Relaxed surfaces of RuFe3Pd12 (P4/mmm)

Miller indices refer to the conventional cell with roughly a = 7.7 Å, c = 3.9 Å. A slab's termination, or an adsorbate's site, needn't be the most stable one. Unless it was free, the lattice is the bulk crystal's, which may come from another functional.

A (221) slab (15 Fe, 60 Pd and 5 Ru atoms, net moment 85.8 μB), relaxed in r2SCAN:
80
Lattice="10.9537 0 0 5.4769 9.4946 0 0 0 23.4005" pbc="T T F"
Pd 4.105 2.404 7.199
Pd 6.849 2.404 7.199
Pd 9.607 2.392 7.235
Pd 12.3 2.392 7.235
Pd 10.954 4.733 7.242
Pd 5.477 4.752 7.197
Pd 6.861 7.147 7.225
Pd 9.556 7.125 7.235
Pd 12.351 7.125 7.235
Pd 15.046 7.147 7.225
Pd 8.197 9.482 7.229
Pd 13.711 9.482 7.229
Ru 5.477 0.006 7.305
Fe 10.954 0.016 7.377
Fe 8.22 4.755 7.385
Fe 13.687 4.755 7.385
Ru 5.477 3.176 9.384
Fe 10.954 3.179 9.381
Fe 8.217 7.924 9.37
Fe 13.69 7.924 9.37
Pd 1.371 0.809 9.468
Pd 4.086 0.798 9.483
Pd 6.868 0.798 9.483
Pd 9.582 0.809 9.468
Pd 2.721 3.17 9.477
Pd 8.233 3.17 9.477
Pd 4.099 5.564 9.459
Pd 6.855 5.564 9.459
Pd 9.595 5.553 9.478
Pd 12.313 5.553 9.478
Pd 5.477 7.926 9.455
Pd 10.954 7.908 9.481
Fe 2.738 1.597 11.7
Pd 5.477 1.585 11.715
Fe 8.215 1.597 11.7
Pd 10.954 1.608 11.686
Pd 4.092 3.961 11.715
Pd 6.862 3.961 11.715
Pd 9.59 3.975 11.699
Pd 12.317 3.975 11.699
Ru 5.477 6.344 11.7
Pd 8.232 6.344 11.7
Fe 10.954 6.344 11.7
Pd 13.675 6.344 11.7
Pd 6.862 8.727 11.685
Pd 9.59 8.713 11.701
Pd 12.317 8.713 11.701
Pd 15.046 8.727 11.685
Pd 2.756 0.023 13.923
Pd 8.198 0.023 13.923
Pd 1.391 2.395 13.918
Pd 4.105 2.384 13.932
Pd 6.848 2.384 13.932
Pd 9.563 2.395 13.918
Pd 5.477 4.762 13.946
Pd 10.954 4.78 13.919
Pd 6.855 7.124 13.942
Pd 9.595 7.135 13.923
Pd 12.313 7.135 13.923
Pd 15.053 7.124 13.942
Fe 5.477 0.014 14.02
Ru 10.954 0.017 14.016
Fe 8.217 4.764 14.03
Fe 13.69 4.764 14.03
Fe 5.477 3.177 16.024
Fe 8.22 7.933 16.015
Fe 13.687 7.933 16.015
Ru 10.954 3.187 16.096
Pd 1.372 0.789 16.201
Pd 4.131 0.801 16.165
Pd 6.823 0.801 16.165
Pd 9.582 0.789 16.201
Pd 2.757 3.206 16.172
Pd 8.197 3.206 16.172
Pd 4.093 5.541 16.175
Pd 6.861 5.541 16.175
Pd 9.556 5.563 16.165
Pd 12.351 5.563 16.165
Pd 5.477 7.935 16.204
Pd 10.954 7.955 16.158

A (100) slab (6 Fe, 24 Pd and 2 Ru atoms, net moment 34.4 μB), relaxed in r2SCAN with the first 16 atoms held:
32
Lattice="3.8779 0 0 0 7.7454 0 0 0 27.9992" pbc="T T F"
Ru 0 0 11.083
Pd 1.939 1.961 11.083
Fe 0 3.873 11.083
Pd 1.939 5.784 11.083
Pd 1.939 0 13.044
Pd 0 1.951 13.033
Pd 1.939 3.873 13.028
Pd 0 5.795 13.033
Fe 0 0 14.955
Pd 1.939 1.945 14.955
Fe 0 3.873 14.955
Pd 1.939 5.801 14.955
Pd 1.939 0 16.867
Pd 0 1.951 16.878
Pd 1.939 3.873 16.883
Pd 0 5.795 16.878
Pd 1.939 1.964 7.165
Pd 1.939 5.781 7.165
Fe 0 3.873 7.34
Fe 0 0 7.358
Pd 1.939 0 9.097
Pd 0 1.949 9.104
Pd 1.939 3.873 9.117
Pd 0 5.796 9.104
Pd 1.939 1.952 18.817
Pd 1.939 5.794 18.817
Ru 0 0 18.895
Fe 0 3.873 18.898
Pd 1.939 0 20.748
Pd 0 1.974 20.719
Pd 1.939 3.873 20.697
Pd 0 5.771 20.719

A (110) slab (6 Fe, 24 Pd and 2 Ru atoms, net moment 34.7 μB), relaxed in r2SCAN with the first 16 atoms held:
32
Lattice="3.8779 0 0 0 10.9537 0 0 0 24.0421" pbc="T T F"
Ru 0 0 9.969
Pd 0 2.759 9.969
Fe 0 5.477 9.969
Pd 0 8.195 9.969
Pd 1.939 4.114 11.332
Pd 1.939 6.84 11.332
Pd 1.939 1.387 11.355
Pd 1.939 9.567 11.355
Pd 0 0 12.727
Fe 0 2.738 12.707
Pd 0 5.477 12.687
Fe 0 8.215 12.707
Pd 1.939 1.363 14.082
Pd 1.939 4.09 14.059
Pd 1.939 6.864 14.059
Pd 1.939 9.591 14.082
Pd 0 0 7.272
Pd 0 5.477 7.342
Fe 0 2.746 7.475
Fe 0 8.208 7.475
Pd 1.939 1.388 8.493
Pd 1.939 4.094 8.521
Pd 1.939 6.859 8.521
Pd 1.939 9.566 8.493
Pd 0 2.722 15.41
Pd 0 8.232 15.41
Fe 0 0 15.517
Ru 0 5.477 15.54
Pd 1.939 1.322 16.738
Pd 1.939 9.632 16.738
Pd 1.939 4.121 16.768
Pd 1.939 6.832 16.768

A (001) slab (9 Fe, 36 Pd and 3 Ru atoms, net moment 50.9 μB), relaxed in r2SCAN with the first 16 atoms held:
48
Lattice="7.7454 0 0 0 7.7454 0 0 0 24.1147" pbc="T T F"
Ru 0 0 11.088
Fe 3.873 0 11.088
Pd 1.951 1.951 11.088
Pd 5.795 1.951 11.088
Fe 0 3.873 11.088
Fe 3.873 3.873 11.088
Pd 1.951 5.795 11.088
Pd 5.795 5.795 11.088
Pd 1.961 0 13.027
Pd 5.784 0 13.027
Pd 3.873 1.945 13.027
Pd 0 1.961 13.027
Pd 1.945 3.873 13.027
Pd 5.801 3.873 13.027
Pd 0 5.784 13.027
Pd 3.873 5.801 13.027
Ru 0 0 7.21
Pd 1.97 1.97 7.185
Pd 5.775 1.97 7.185
Pd 1.97 5.775 7.185
Pd 5.775 5.775 7.185
Fe 3.873 3.873 7.334
Fe 3.873 0 7.376
Fe 0 3.873 7.376
Pd 1.946 0 9.119
Pd 5.8 0 9.119
Pd 0 1.946 9.119
Pd 3.873 1.944 9.141
Pd 1.944 3.873 9.141
Pd 5.802 3.873 9.141
Pd 0 5.8 9.119
Pd 3.873 5.802 9.141
Ru 0 0 15.036
Pd 1.943 1.943 14.956
Pd 5.802 1.943 14.956
Fe 3.873 3.873 15.027
Pd 1.943 5.802 14.956
Pd 5.802 5.802 14.956
Fe 3.873 0 15.053
Fe 0 3.873 15.053
Pd 3.873 1.949 16.834
Pd 1.949 3.873 16.834
Pd 5.796 3.873 16.834
Pd 3.873 5.796 16.834
Pd 1.966 0 16.859
Pd 5.78 0 16.859
Pd 0 1.966 16.859
Pd 0 5.78 16.859
